Relaxed structures: W(110) on BeO(10−10) (wurtzite structure)

The metal film is strained to fit the substrate, and the learned potential PET-MAD placed it. DFT then relaxed the substrate's upper half and the film's two nearest planes, with the rest of the film rigid.

The substrate's slab alone (48 Be and 48 O atoms), relaxed in r2SCAN+rVV10:
96
Lattice="0 4.3624 0 -16.1201 0 0 0 0 27.7059" pbc="T T F"
O -13.434 2.053 5.5
O -10.748 2.053 5.5
O -8.061 2.053 5.5
O -5.374 2.053 5.5
O -2.688 2.053 5.5
O -0.001 2.053 5.5
Be -13.434 3.52 5.75
Be -10.747 3.52 5.75
Be -8.06 3.52 5.75
Be -5.374 3.52 5.75
Be -2.687 3.52 5.75
Be -0.001 3.52 5.75
Be -14.777 1.495 6.079
Be -12.091 1.495 6.079
Be -9.404 1.495 6.079
Be -6.717 1.495 6.079
Be -4.031 1.495 6.079
Be -1.344 1.495 6.079
O -14.778 4.211 6.15
O -12.091 4.211 6.15
O -9.404 4.211 6.15
O -6.718 4.211 6.15
O -4.031 4.211 6.15
O -1.344 4.211 6.15
Be -14.777 0.046 7.84
Be -12.091 0.046 7.84
Be -9.404 0.046 7.84
Be -6.717 0.046 7.84
Be -4.03 0.046 7.84
Be -1.344 0.046 7.84
O -14.777 1.653 7.819
O -12.09 1.653 7.819
O -9.403 1.653 7.819
O -6.717 1.653 7.819
O -4.03 1.653 7.819
O -1.343 1.653 7.819
Be -13.433 2.186 8.544
Be -10.747 2.186 8.544
Be -8.06 2.186 8.544
Be -5.373 2.186 8.544
Be -2.687 2.186 8.544
Be 0 2.186 8.544
O -13.433 3.834 8.544
O -10.747 3.834 8.544
O -8.06 3.834 8.544
O -5.373 3.834 8.544
O -2.687 3.834 8.544
O 0 3.834 8.544
Be -13.436 0.004 10.136
Be -10.749 0.004 10.136
Be -8.063 0.004 10.136
Be -5.376 0.004 10.136
Be -2.689 0.004 10.136
Be -0.003 0.004 10.136
O -13.436 1.651 10.136
O -10.749 1.651 10.136
O -8.063 1.651 10.136
O -5.376 1.651 10.136
O -2.689 1.651 10.136
O -0.003 1.651 10.136
Be -14.78 2.225 10.828
Be -12.093 2.225 10.828
Be -9.406 2.225 10.828
Be -6.72 2.225 10.828
Be -4.033 2.225 10.828
Be -1.346 2.225 10.828
O -14.78 3.831 10.846
O -12.093 3.831 10.846
O -9.406 3.831 10.846
O -6.719 3.831 10.846
O -4.033 3.831 10.846
O -1.346 3.831 10.846
O -14.78 2.026 12.523
O -12.094 2.026 12.523
O -9.407 2.026 12.523
O -6.72 2.026 12.523
O -4.034 2.026 12.523
O -1.347 2.026 12.523
Be -14.781 3.671 12.6
Be -12.094 3.671 12.6
Be -9.407 3.671 12.6
Be -6.721 3.671 12.6
Be -4.034 3.671 12.6
Be -1.347 3.671 12.6
Be -13.437 1.335 12.916
Be -10.751 1.335 12.916
Be -8.064 1.335 12.916
Be -5.377 1.335 12.916
Be -2.691 1.335 12.916
Be -0.004 1.335 12.916
O -13.437 4.232 13.166
O -10.751 4.232 13.166
O -8.064 4.232 13.166
O -5.377 4.232 13.166
O -2.691 4.232 13.166
O -0.004 4.232 13.166

The strained film alone (40 W atoms), relaxed in r2SCAN+rVV10:
40
Lattice="0 4.3624 0 -16.1201 0 0 0 0 27.7059" pbc="T T F"
W -12.926 1.374 15.403
W -9.702 1.374 15.403
W -6.478 1.374 15.403
W -3.254 1.374 15.403
W -0.03 1.374 15.403
W -14.538 3.555 15.403
W -11.314 3.555 15.403
W -8.09 3.555 15.403
W -4.866 3.555 15.403
W -1.642 3.555 15.403
W -14.551 1.377 17.571
W -11.327 1.377 17.571
W -8.103 1.377 17.571
W -4.879 1.377 17.571
W -1.655 1.377 17.571
W -12.939 3.558 17.571
W -9.715 3.558 17.571
W -6.491 3.558 17.571
W -3.267 3.558 17.571
W -0.043 3.558 17.571
W -12.94 1.378 19.808
W -9.716 1.378 19.808
W -6.492 1.378 19.808
W -3.268 1.378 19.808
W -0.044 1.378 19.808
W -14.552 3.559 19.808
W -11.328 3.559 19.808
W -8.104 3.559 19.808
W -4.88 3.559 19.808
W -1.656 3.559 19.808
W -14.552 1.378 22.043
W -11.328 1.378 22.043
W -8.104 1.378 22.043
W -4.88 1.378 22.043
W -1.656 1.378 22.043
W -12.94 3.559 22.043
W -9.716 3.559 22.043
W -6.492 3.559 22.043
W -3.268 3.559 22.043
W -0.044 3.559 22.043
